Relaxed structures from a DFT study of these cases:
- a Si dangling bond (backed by two Si and one O) with added F near the interface of La-doped HfO2/SiO2 on Si(001)
- a Si dangling bond (backed by two Si and one O) near the interface of La-doped HfO2/SiO2 on Si(001)

They can include metastable forms and reference structures, such as a clean host or a free molecule. Learned potentials proposed many of the starting structures, and made any amorphous part.

A periodic cell (FH4Hf29La4O128Si122, charge -1), relaxed in HSE06:
288
Lattice="10.8885 0 0 0 10.8885 0 -0.2157 0.2866 38.3443" pbc="T T T"
Si 7.344 1.499 0.158
Si 6.418 6.596 0.335
Si 3.55 9.466 0.307
Si 9.24 3.962 0.471
Si 4.3 4.346 0.524
Si 1.636 7.015 0.467
Si 9.944 10.034 0.519
Si 0.678 0.948 0.627
Si 5.528 2.621 1.502
Si 5.311 8.315 1.531
Si 8.005 5.504 1.708
Si 10.875 8.208 1.664
Si 2.494 0.029 1.784
Si 8.244 0.088 1.8
Si 10.744 2.772 1.824
Si 2.768 5.517 1.853
Si 4.03 1.412 2.934
Si 6.718 4.052 3.042
Si 9.436 6.879 2.987
Si 6.727 9.592 2.956
Si 1.308 4.137 3.074
Si 4.072 6.973 3.11
Si 1.25 9.528 3.178
Si 9.43 1.481 3.254
Si 5.359 0.052 4.332
Si 2.686 2.756 4.378
Si 5.39 5.494 4.393
Si 10.797 5.518 4.37
Si 8.081 8.233 4.361
Si 10.81 0.055 4.499
Si 8.042 2.821 4.528
Si 2.665 8.227 4.498
Si 1.331 1.413 5.791
Si 6.663 1.404 5.777
Si 4.001 4.149 5.754
Si 9.462 4.193 5.789
Si 1.271 6.837 5.775
Si 6.764 6.849 5.759
Si 4.047 9.613 5.778
Si 9.418 9.575 5.787
Si 5.34 2.789 7.14
Si 10.796 2.797 7.121
Si 2.635 5.486 7.13
Si 5.388 8.214 7.11
Si 10.797 8.198 7.121
Si 8.033 10.929 7.115
Si 8.11 5.526 7.161
Si 2.683 10.922 7.163
Si 4.008 1.44 8.528
Si 9.357 1.428 8.456
Si 1.284 4.147 8.501
Si 6.719 4.153 8.489
Si 4.023 6.849 8.469
Si 9.453 6.889 8.522
Si 1.302 9.499 8.49
Si 6.727 9.569 8.498
F 1.148 1.287 8.641
Si 0.057 0.212 9.719
Si 5.402 0.086 9.841
Si -0.05 5.529 9.843
Si 2.622 2.785 9.896
Si 8.03 2.76 9.852
Si 5.383 5.523 9.852
Si 2.666 8.169 9.858
Si 8.122 8.274 9.874
Si 9.467 4.118 11.123
Si 9.525 9.718 11.102
Si 4.011 4.146 11.191
Si 6.757 6.889 11.201
Si 4.027 9.611 11.153
Si 6.696 1.425 11.296
Si 1.284 1.457 11.346
Si 1.312 6.833 11.263
Si 8.113 5.434 12.477
Si 5.393 8.291 12.528
Si 10.81 8.31 12.465
Si 5.262 2.788 12.635
Si 10.763 2.859 12.621
Si 2.679 5.423 12.622
Si 2.721 10.95 12.575
Si 8.158 10.968 12.576
Si 9.499 6.841 13.733
Si 6.707 4.151 13.89
Si 4.052 6.891 13.852
Si 1.302 9.63 13.857
Si 6.778 9.626 13.932
Si 9.419 1.507 13.995
Si 3.919 1.42 14.102
Si 1.3 4.074 14.066
Si 0.322 0.476 15.075
Si 0.238 5.865 15.121
Si 7.937 7.916 15.067
Si 2.483 8.054 15.12
Si 5.639 5.793 15.173
Si 5.633 0.306 15.283
Si 7.771 2.618 15.313
Si 1.99 2.179 15.404
O 6.8 6.879 15.64
O 1.359 6.964 15.591
O 6.704 1.452 15.779
H 5.04 5.229 16.412
O 8.862 8.369 16.351
H -0.068 10.882 16.417
O 3.183 8.587 16.506
O 10.463 5.45 16.555
O 5.063 10.473 16.645
O 8.216 3.426 16.675
O 2.027 2.353 17.087
Si 3.806 9.784 17.367
O 2.661 10.84 17.706
Si 8.909 8.316 17.94
Si 10.513 5.641 18.13
Si 8.137 3.977 18.181
Si 1.917 1.256 18.3
O 7.24 5.318 18.367
O 9.443 9.739 18.434
O 7.44 7.988 18.521
O 0.376 0.816 18.628
O 9.881 7.113 18.56
O 9.614 4.425 18.704
O 1.102 5.608 18.781
O 4.322 9.185 18.794
O 7.504 2.818 19.092
O 5.198 6.716 19.084
Si 6.817 6.642 19.192
Si 10.304 10.681 19.428
O 2.572 1.691 19.716
Si 4.275 7.86 19.745
O 5.7 1.01 19.89
O 2.806 7.223 20.01
O 3.198 4.662 20.13
Si 2.045 5.787 20.075
Si 6.552 2.304 20.276
O 0.306 9.575 20.265
O 9.347 0.574 20.431
O 5.589 3.595 20.674
O 7.278 6.677 20.744
O 2.858 9.891 20.88
O 5.093 8.472 21.029
Hf 4.737 10.6 21.041
O 0.586 3.116 21.268
Si 4.257 4.304 21.3
O 1.058 5.684 21.387
La 9.934 7.43 21.479
Si 1.396 9.791 21.487
O 7.442 2.122 21.623
O 9.498 5.028 21.606
Hf 2.122 1.96 21.654
O 8.47 9.181 21.67
Si 0.057 4.437 21.98
Hf 8.343 0.296 22.103
O 4.888 5.583 22.057
O 1.062 0.314 22.236
O 3.915 0.919 22.341
Hf 6.772 8.311 22.328
O 6.316 10.408 22.32
O 3.466 3.406 22.373
La 7.315 4.641 22.425
O 1.073 8.56 22.435
O 7.789 6.805 23.166
O 9.597 0.579 23.545
O 0.048 4.181 23.563
O 2.629 6.819 23.711
O 10.2 7.445 23.755
O 5.279 8.128 23.834
O 1.958 1.979 23.926
Hf 4.471 6.365 23.914
O 5.802 2.445 24.119
Hf 3.989 1.721 24.222
O 7.544 9.113 24.349
O 6.137 5.076 24.408
Hf 1.136 7.885 24.445
Hf 0.447 0.808 24.499
Hf 8.633 7.478 24.974
O 1.323 9.937 24.962
O 4.15 10.78 25.039
Hf 5.859 9.708 25.295
Hf 10.72 4.307 25.522
O 0.773 6.067 25.463
O 8.99 5.48 25.572
O 10.394 2.158 25.728
Hf 6.01 3.619 25.759
O 4.171 5.903 25.86
O 4.213 2.674 26.187
O 2.223 7.957 26.298
O 9.822 8.473 26.255
O 7.729 2.977 26.421
O 4.807 8.655 26.597
Hf 2.767 9.886 26.582
O 6.661 10.883 26.669
O 1.914 0.87 26.775
O 1.521 4.034 26.797
Hf 2.311 5.965 26.781
O 7.417 7.377 26.814
O 6.31 5.023 27.316
Hf 9.185 1.979 27.443
Hf 5.393 6.842 27.359
O 9.887 4.094 27.535
Hf 8.292 5.434 27.533
O 9.692 10.909 27.756
Hf 3.226 1.963 27.851
Hf 9.017 8.778 28.02
O 4.084 10.871 27.975
O 3.787 5.961 28.297
O 1.089 6.146 28.414
O 1.744 9.554 28.451
Hf 6.165 0.325 28.555
O 9.224 6.796 28.688
O -0.124 2.141 28.799
Hf 0.693 4.061 28.794
O 7.621 1.772 28.948
O 7.42 9.584 29.044
O 5.051 2.101 29.076
O 2.525 3.373 29.15
Hf 0.368 11.058 29.161
O 5.782 7.204 29.309
O 8.019 4.64 29.425
O 10.367 9.154 29.495
O 2.288 0.916 29.604
Hf 1.165 7.733 29.726
O 3.222 8.005 29.859
Hf 3.259 10.028 29.997
Hf 6.704 3.279 30.142
Hf 4.135 6.157 30.246
O 5.269 10.19 30.168
O 5.104 4.412 30.522
O -0.044 4.627 30.648
Hf 6.471 8.601 30.651
O 2.18 5.765 30.846
Hf 9.093 5.882 30.805
O 8.119 7.608 30.906
O -0.169 7.134 31.022
O -0.088 0.528 31.16
La 3.584 2.345 31.166
O 1.501 9.241 31.218
O 6.101 2 31.659
O 1.184 2.893 31.755
O 7.868 4.253 31.833
Si 1.339 4.666 31.804
O 5.123 7.406 31.763
O 3.354 10.887 31.879
La 9.782 8.941 32.003
Si 0.054 1.777 32.184
O 9.447 2.33 32.3
O 7.27 9.57 32.474
O 2.948 4.289 32.55
O 9.27 6.533 32.929
Si 8.485 3.379 33.057
O 0.659 5.222 33.149
Hf 2.301 9.694 33.088
Si 6.031 1.953 33.282
Si 4.643 7.42 33.329
O 3.12 7.93 33.369
O 4.819 3.019 33.618
O 0.525 1.304 33.68
O 5.79 0.443 33.802
Si 3.975 4.434 33.793
O 4.793 5.846 33.758
O 7.381 2.556 33.9
Si 10.147 5.598 33.877
O 0.304 9.71 33.874
Si 6.498 9.845 33.884
O 9.322 4.22 34.126
O 5.523 8.547 34.1
O 3.059 10.663 34.639
Si 0.044 11.067 34.778
O 3.253 4.426 35.201
O 7.405 9.876 35.232
O 9.423 0.513 35.25
O 10.507 6.175 35.331
Si 2.614 0.398 36.036
O 2.735 2.013 36.037
O 0.995 10.99 36.079
Si 2.498 3.574 36.335
O 0.958 4.074 36.339
Si 8.253 10.813 36.254
Si 0.09 5.411 36.677
O 7.26 0.976 37.027
O 3.464 10.63 37.254
H 6.835 7.404 37.439
O 9.059 9.962 37.372
O 9.689 4.975 37.52
O 0.944 6.495 37.485
H 0.814 1.78 37.651
O 3.171 3.928 37.73
O 8.018 3.115 38.199
O 5.093 5.745 38.202
O 2.413 8.467 38.233

A periodic cell (FH4Hf29La4O128Si122, net moment 1 μB), relaxed in HSE06:
288
Lattice="10.8885 0 0 0 10.8885 0 -0.2157 0.2866 38.3443" pbc="T T T"
Si 7.331 1.521 0.141
Si 6.4 6.624 0.31
Si 3.538 9.489 0.287
Si 9.226 3.988 0.456
Si 4.284 4.373 0.506
Si 1.627 7.035 0.454
Si 9.919 10.063 0.503
Si 0.646 0.98 0.599
Si 5.515 2.646 1.477
Si 5.296 8.339 1.517
Si 10.866 8.246 1.638
Si 2.463 0.056 1.749
Si 7.987 5.532 1.684
Si 8.224 0.115 1.795
Si 10.729 2.801 1.814
Si 2.762 5.544 1.848
Si 3.995 1.441 2.887
Si 9.417 6.925 2.941
Si 6.702 9.619 2.946
Si 6.704 4.077 3.018
Si 1.295 4.167 3.063
Si 4.066 7 3.104
Si 9.418 1.507 3.241
Si 1.238 9.555 3.161
Si 5.304 0.082 4.291
Si 10.785 5.587 4.32
Si 8.068 8.258 4.337
Si 2.682 2.78 4.356
Si 5.384 5.517 4.379
Si 10.799 0.077 4.485
Si 8.023 2.843 4.507
Si 2.648 8.251 4.488
Si 6.616 1.425 5.726
Si 3.992 4.167 5.735
Si 9.439 4.267 5.712
Si 6.757 6.878 5.743
Si 1.327 1.435 5.773
Si 1.256 6.869 5.775
Si 4.017 9.639 5.772
Si 9.415 9.587 5.766
Si 10.823 2.901 6.986
Si 7.977 10.928 7.029
Si 5.33 2.81 7.121
Si 2.623 5.49 7.113
Si 8.098 5.544 7.143
Si 5.377 8.24 7.096
Si 10.793 8.239 7.133
Si 2.671 0.083 7.164
Si 8.99 1.872 8.012
Si 4.019 6.852 8.447
Si 4.008 1.45 8.515
Si 1.271 4.133 8.48
Si 6.697 4.18 8.474
Si 9.462 6.886 8.505
Si 1.373 9.504 8.5
Si 6.725 9.592 8.486
F 10.293 0.922 9.088
Si 5.395 0.086 9.842
Si 5.352 5.525 9.845
Si 10.831 5.514 9.835
Si 8.094 8.237 9.841
Si 2.615 2.767 9.859
Si 7.976 2.812 9.873
Si 2.703 8.152 9.872
Si 0.214 10.737 10.102
Si 9.478 4.101 11.125
Si 3.999 4.118 11.186
Si 6.755 6.857 11.207
Si 4.067 9.584 11.167
Si 9.444 9.573 11.23
Si 6.695 1.415 11.297
Si 1.324 6.803 11.252
Si 1.392 1.422 11.371
Si 8.12 5.405 12.483
Si -0.052 8.227 12.528
Si 5.418 8.262 12.542
Si 5.257 2.764 12.639
Si 10.784 2.816 12.593
Si 2.682 5.393 12.622
Si 2.797 10.913 12.618
Si 8.146 10.971 12.609
Si 9.493 6.784 13.778
Si 4.06 6.862 13.847
Si 6.704 4.13 13.892
Si 1.319 9.613 13.863
Si 9.443 1.496 14.001
Si 6.785 9.6 13.951
Si 3.945 1.411 14.142
Si 1.309 4.033 14.059
Si 0.331 0.449 15.087
Si 0.25 5.815 15.143
Si 7.944 7.894 15.095
Si 2.496 8.028 15.119
Si 5.638 5.77 15.184
Si 5.657 0.286 15.309
Si 7.787 2.612 15.324
Si 1.999 2.152 15.424
O 1.373 6.929 15.562
O 6.792 6.864 15.64
O 6.746 1.422 15.779
H 5.034 5.203 16.416
O 8.874 8.349 16.36
H -0.078 10.839 16.416
O 3.198 8.574 16.486
O 10.512 5.397 16.579
O 8.228 3.428 16.67
O 5.085 10.441 16.651
O 2.033 2.338 17.09
Si 3.819 9.759 17.375
O 2.681 10.832 17.679
Si 8.922 8.293 17.958
Si 8.141 3.96 18.194
Si 10.532 5.61 18.159
Si 1.93 1.233 18.311
O 7.247 5.302 18.363
O 9.458 9.718 18.437
O 7.449 7.963 18.517
O 0.388 0.785 18.604
O 9.896 7.085 18.552
O 9.621 4.396 18.712
O 1.117 5.582 18.809
O 4.326 9.143 18.782
O 7.501 2.789 19.076
O 5.208 6.694 19.099
Si 6.826 6.621 19.207
Si 10.326 10.656 19.434
O 2.581 1.668 19.718
Si 4.288 7.841 19.766
O 5.712 0.992 19.897
O 2.821 7.201 20.031
Si 2.062 5.765 20.108
O 3.216 4.641 20.152
O 0.34 9.549 20.248
Si 6.567 2.285 20.287
O 9.381 0.558 20.436
O 5.609 3.575 20.687
O 7.3 6.659 20.749
O 2.894 9.858 20.872
O 5.125 8.463 21.03
Hf 4.762 10.593 21.071
O 0.594 3.1 21.268
Si 4.278 4.282 21.322
O 1.071 5.661 21.412
La 9.949 7.411 21.507
Si 1.428 9.765 21.478
O 7.473 2.106 21.62
O 9.507 5.011 21.598
Hf 2.127 1.943 21.668
O 8.494 9.175 21.671
Si 0.058 4.414 21.988
Hf 8.382 0.285 22.119
O 4.915 5.559 22.076
O 1.089 0.289 22.216
Hf 6.798 8.307 22.341
O 6.346 10.406 22.336
O 3.924 0.909 22.351
O 3.481 3.387 22.391
O 1.097 8.535 22.423
La 7.335 4.625 22.457
O 7.827 6.804 23.165
O 9.637 0.572 23.559
O 0.027 4.154 23.57
O 2.657 6.806 23.697
O 10.221 7.454 23.774
O 5.298 8.126 23.835
O 1.96 1.97 23.918
Hf 4.496 6.361 23.924
O 5.8 2.485 24.111
Hf 3.998 1.734 24.229
O 6.177 5.103 24.433
Hf 1.169 7.869 24.438
O 7.559 9.112 24.351
Hf 0.473 0.806 24.549
Hf 8.649 7.484 24.989
O 1.347 9.916 24.954
O 4.171 10.786 25.034
Hf 5.87 9.71 25.298
O 0.798 6.048 25.448
Hf 10.722 4.301 25.532
O 9.005 5.49 25.586
O 10.394 2.158 25.749
Hf 6.011 3.638 25.772
O 4.181 5.885 25.865
O 4.216 2.679 26.186
O 2.238 7.943 26.298
O 9.821 8.482 26.273
O 7.727 2.983 26.423
O 4.808 8.658 26.596
Hf 2.772 9.879 26.576
O 1.923 0.879 26.709
O 6.664 10.887 26.672
O 1.524 4.02 26.809
Hf 2.318 5.952 26.788
O 7.419 7.385 26.823
O 6.314 5.029 27.335
Hf 5.394 6.847 27.366
Hf 9.176 1.983 27.456
O 9.886 4.096 27.543
Hf 8.296 5.442 27.542
Hf 3.206 1.97 27.837
O 9.683 10.914 27.771
Hf 9.003 8.788 28.03
O 4.069 10.881 27.969
O 3.788 5.962 28.301
O 1.084 6.145 28.412
O 1.723 9.566 28.437
Hf 6.152 0.338 28.555
O 9.224 6.802 28.701
O -0.132 2.142 28.812
Hf 0.685 4.063 28.806
O 7.608 1.782 28.954
O 5.035 2.112 29.071
O 7.408 9.599 29.051
O 2.518 3.377 29.152
Hf 0.347 11.059 29.187
O 5.772 7.217 29.313
O 8.02 4.645 29.431
O 10.35 9.159 29.51
O 2.269 0.922 29.587
Hf 1.148 7.737 29.718
O 3.204 8.013 29.847
Hf 3.246 10.037 29.984
Hf 6.693 3.293 30.143
Hf 4.124 6.169 30.249
O 5.253 10.202 30.163
O 5.093 4.425 30.527
O -0.054 4.636 30.656
Hf 6.459 8.616 30.652
O 2.17 5.773 30.848
Hf 9.083 5.894 30.806
O 8.106 7.619 30.91
O -0.174 7.142 31.029
O -0.102 0.539 31.184
La 3.573 2.358 31.156
O 1.489 9.259 31.205
O 6.09 2.017 31.661
O 1.177 2.904 31.759
O 7.853 4.273 31.841
Si 1.328 4.678 31.808
O 5.105 7.425 31.764
O 3.341 10.901 31.867
La 9.765 8.947 32.008
Si 0.044 1.796 32.196
O 9.442 2.358 32.314
O 7.253 9.586 32.475
O 2.936 4.303 32.557
O 9.259 6.558 32.934
Si 8.471 3.402 33.066
Hf 2.285 9.71 33.072
O 0.644 5.229 33.155
Si 6.02 1.972 33.283
Si 4.624 7.439 33.328
O 3.101 7.949 33.37
O 4.812 3.038 33.627
O 0.516 1.33 33.697
O 5.774 0.462 33.806
Si 3.966 4.452 33.792
O 4.779 5.867 33.764
O 7.371 2.57 33.906
Si 10.134 5.617 33.877
O 0.293 9.73 33.877
Si 6.477 9.863 33.879
O 9.298 4.249 34.14
O 5.502 8.567 34.104
O 3.047 10.687 34.626
Si 0.038 11.083 34.78
O 3.248 4.446 35.207
O 7.386 9.893 35.23
O 9.417 0.528 35.262
O 10.501 6.202 35.33
Si 2.606 0.415 36.022
O 2.726 2.03 36.05
O 0.988 11.003 36.087
Si 8.235 10.829 36.241
Si 2.484 3.591 36.327
O 0.942 4.086 36.334
Si 0.082 5.428 36.663
O 7.246 0.995 37.024
O 3.464 10.647 37.242
H 6.817 7.438 37.419
O 9.025 9.974 37.374
O 9.681 5.002 37.516
O 0.94 6.5 37.487
H 0.772 1.821 37.627
O 3.137 3.953 37.736
O 8.006 3.137 38.196
O 5.076 5.773 38.185
O 2.411 8.481 38.226

A periodic cell (FH4Hf29La4O128Si122, net moment 1 μB), relaxed in HSE06:
288
Lattice="10.8885 0 0 0 10.8885 0 -0.2157 0.2866 38.3443" pbc="T T T"
Si 7.344 1.496 0.144
Si 6.416 6.597 0.321
Si 3.546 9.469 0.291
Si 9.24 3.964 0.46
Si 4.291 4.346 0.514
Si 1.632 7.013 0.457
Si 9.935 10.034 0.508
Si 0.672 0.95 0.612
Si 5.524 2.621 1.496
Si 5.307 8.315 1.524
Si 8.003 5.506 1.701
Si 10.87 8.212 1.659
Si 2.488 0.032 1.774
Si 8.239 0.089 1.799
Si 10.742 2.771 1.818
Si 2.763 5.519 1.852
Si 4.025 1.412 2.922
Si 6.723 9.591 2.947
Si 6.716 4.051 3.028
Si 9.433 6.88 2.978
Si 1.305 4.135 3.066
Si 4.071 6.973 3.099
Si 9.428 1.481 3.244
Si 1.249 9.528 3.166
Si 5.354 0.051 4.327
Si 2.684 2.754 4.374
Si 5.39 5.492 4.39
Si 10.793 5.518 4.364
Si 8.079 8.234 4.357
Si 10.809 0.053 4.497
Si 8.038 2.821 4.524
Si 2.663 8.226 4.494
Si 3.999 4.148 5.744
Si 6.761 6.85 5.75
Si 1.327 1.414 5.783
Si 6.659 1.404 5.766
Si 9.457 4.194 5.78
Si 1.268 6.836 5.765
Si 4.043 9.613 5.769
Si 9.416 9.574 5.779
Si 5.336 2.788 7.141
Si 10.791 2.798 7.12
Si 2.632 5.486 7.13
Si 5.385 8.214 7.11
Si 10.796 8.196 7.122
Si 8.029 10.931 7.115
Si 8.105 5.526 7.161
Si 2.68 10.92 7.161
Si 9.354 1.43 8.448
Si 4.003 1.438 8.521
Si 1.282 4.144 8.493
Si 6.717 4.152 8.482
Si 4.02 6.848 8.462
Si 9.45 6.886 8.515
Si 1.301 9.498 8.483
Si 6.724 9.57 8.492
F 1.142 1.285 8.653
Si 0.055 0.212 9.727
Si 5.399 0.085 9.846
Si -0.053 5.527 9.847
Si 2.619 2.785 9.903
Si 8.029 2.762 9.859
Si 5.38 5.522 9.858
Si 2.666 8.17 9.864
Si 8.121 8.273 9.877
Si 9.467 4.117 11.126
Si 9.522 9.718 11.098
Si 4.01 4.143 11.19
Si 6.755 6.889 11.198
Si 4.025 9.611 11.155
Si 6.693 1.425 11.294
Si 1.281 1.458 11.348
Si 1.312 6.831 11.259
Si 8.11 5.435 12.486
Si 5.394 8.29 12.535
Si 10.806 8.307 12.473
Si 5.259 2.788 12.648
Si 10.761 2.86 12.631
Si 2.679 5.42 12.631
Si 2.721 10.951 12.582
Si 8.157 10.967 12.584
Si 9.497 6.838 13.737
Si 6.705 4.152 13.894
Si 4.053 6.887 13.851
Si 1.297 9.632 13.854
Si 6.779 9.623 13.932
Si 9.418 1.506 13.999
Si 3.916 1.42 14.108
Si 1.302 4.071 14.07
Si 0.318 0.471 15.085
Si 0.237 5.863 15.134
Si 7.94 7.917 15.082
Si 2.484 8.057 15.121
Si 5.636 5.792 15.187
Si 5.634 0.301 15.292
Si 7.771 2.622 15.327
Si 1.986 2.176 15.421
O 6.797 6.881 15.633
O 1.359 6.966 15.575
O 6.704 1.451 15.77
H 5.035 5.23 16.422
O 8.868 8.369 16.352
H -0.083 10.868 16.419
O 3.185 8.595 16.492
O 10.473 5.443 16.561
O 5.069 10.463 16.642
O 8.216 3.431 16.676
O 2.025 2.356 17.089
Si 3.808 9.783 17.374
O 2.668 10.851 17.684
Si 8.913 8.314 17.95
Si 10.519 5.636 18.143
Si 8.135 3.976 18.193
Si 1.919 1.254 18.311
O 7.24 5.318 18.36
O 9.449 9.739 18.432
O 7.44 7.981 18.51
O 0.378 0.807 18.61
O 9.886 7.109 18.553
O 9.617 4.417 18.702
O 1.11 5.602 18.783
O 4.319 9.17 18.785
O 7.5 2.809 19.085
O 5.199 6.715 19.086
Si 6.817 6.64 19.198
Si 10.313 10.676 19.432
O 2.574 1.686 19.718
Si 4.278 7.858 19.756
O 5.704 1.003 19.893
O 2.809 7.22 20.015
O 3.207 4.661 20.133
Si 2.051 5.783 20.085
Si 6.555 2.298 20.283
O 0.323 9.571 20.255
O 9.361 0.574 20.433
O 5.595 3.589 20.677
O 7.288 6.675 20.741
O 2.875 9.881 20.876
O 5.108 8.474 21.027
Hf 4.748 10.604 21.064
O 0.587 3.111 21.263
Si 4.265 4.301 21.306
O 1.059 5.677 21.389
La 9.94 7.425 21.498
Si 1.411 9.784 21.483
O 7.454 2.118 21.622
O 9.499 5.022 21.596
Hf 2.122 1.96 21.667
O 8.477 9.184 21.665
Si 0.054 4.429 21.979
Hf 8.359 0.294 22.112
O 4.902 5.578 22.06
O 1.074 0.306 22.228
O 3.917 0.923 22.348
Hf 6.784 8.312 22.335
O 6.328 10.411 22.335
O 3.468 3.408 22.378
La 7.323 4.635 22.44
O 1.082 8.552 22.427
O 7.811 6.807 23.16
O 9.614 0.575 23.551
O 0.036 4.173 23.561
O 2.641 6.814 23.698
O 10.211 7.449 23.764
O 5.288 8.128 23.832
O 1.958 1.979 23.922
Hf 4.481 6.364 23.916
O 5.798 2.464 24.116
Hf 3.991 1.728 24.234
O 7.552 9.111 24.347
O 6.156 5.09 24.417
Hf 1.153 7.877 24.442
Hf 0.459 0.806 24.521
Hf 8.642 7.479 24.981
O 1.336 9.928 24.957
O 4.161 10.783 25.037
Hf 5.867 9.71 25.295
Hf 10.722 4.304 25.524
O 0.786 6.058 25.454
O 8.998 5.484 25.576
O 10.394 2.157 25.736
Hf 6.012 3.63 25.764
O 4.176 5.895 25.86
O 4.216 2.678 26.19
O 2.231 7.95 26.297
O 9.824 8.476 26.261
O 7.729 2.983 26.422
O 4.809 8.658 26.594
Hf 2.771 9.882 26.578
O 1.923 0.875 26.74
O 6.664 10.886 26.669
O 1.523 4.027 26.801
Hf 2.315 5.957 26.783
O 7.42 7.38 26.817
O 6.312 5.026 27.323
Hf 9.182 1.98 27.448
Hf 5.394 6.845 27.359
O 9.888 4.094 27.537
Hf 8.294 5.435 27.535
Hf 3.218 1.965 27.845
O 9.689 10.91 27.762
Hf 9.012 8.781 28.023
O 4.078 10.873 27.973
O 3.789 5.961 28.297
O 1.088 6.143 28.413
O 1.735 9.558 28.443
Hf 6.162 0.33 28.554
O 9.225 6.796 28.693
O -0.126 2.14 28.804
Hf 0.691 4.06 28.798
O 7.616 1.776 28.951
O 7.416 9.588 29.045
O 5.046 2.104 29.075
O 2.523 3.372 29.151
Hf 0.359 11.058 29.172
O 5.778 7.208 29.309
O 8.02 4.64 29.427
O 10.361 9.155 29.502
O 2.28 0.917 29.597
Hf 1.157 7.734 29.718
O 3.213 8.007 29.856
Hf 3.257 10.031 29.987
Hf 6.7 3.283 30.142
Hf 4.131 6.159 30.245
O 5.265 10.194 30.165
O 5.099 4.415 30.527
Hf 6.467 8.605 30.648
O -0.047 4.628 30.653
O 2.18 5.761 30.849
Hf 9.09 5.886 30.801
O 8.115 7.612 30.907
O -0.169 7.134 31.023
O -0.093 0.53 31.173
La 3.581 2.349 31.16
O 1.494 9.245 31.213
O 6.098 2.005 31.662
O 1.183 2.895 31.758
O 7.864 4.26 31.837
Si 1.335 4.668 31.806
O 5.118 7.411 31.762
O 3.352 10.887 31.873
La 9.777 8.943 31.999
Si 0.052 1.783 32.19
O 9.448 2.34 32.313
O 7.265 9.575 32.474
O 2.942 4.289 32.562
O 9.266 6.546 32.932
Si 8.48 3.388 33.062
Hf 2.296 9.693 33.073
O 0.654 5.222 33.153
Si 6.029 1.959 33.284
Si 4.637 7.425 33.327
O 3.114 7.933 33.37
O 4.82 3.024 33.629
O 0.524 1.313 33.691
O 5.788 0.449 33.81
Si 3.976 4.439 33.794
O 4.791 5.853 33.764
O 7.38 2.56 33.906
Si 10.141 5.605 33.873
O 0.302 9.713 33.878
Si 6.489 9.849 33.878
O 9.311 4.234 34.135
O 5.515 8.552 34.104
O 3.059 10.665 34.632
Si 0.047 11.068 34.776
O 3.263 4.433 35.212
O 7.398 9.875 35.232
O 9.428 0.513 35.264
O 10.506 6.183 35.331
Si 2.614 0.398 36.022
O 2.738 2.013 36.046
O 0.996 10.991 36.085
Si 8.249 10.808 36.242
Si 2.498 3.574 36.327
O 0.956 4.069 36.338
Si 0.09 5.408 36.662
O 7.26 0.973 37.029
O 3.465 10.631 37.25
H 6.832 7.404 37.427
O 9.042 9.955 37.376
O 9.692 4.977 37.519
O 0.944 6.485 37.488
H 0.807 1.79 37.642
O 3.155 3.925 37.738
O 8.011 3.118 38.206
O 5.089 5.746 38.204
O 2.412 8.464 38.238
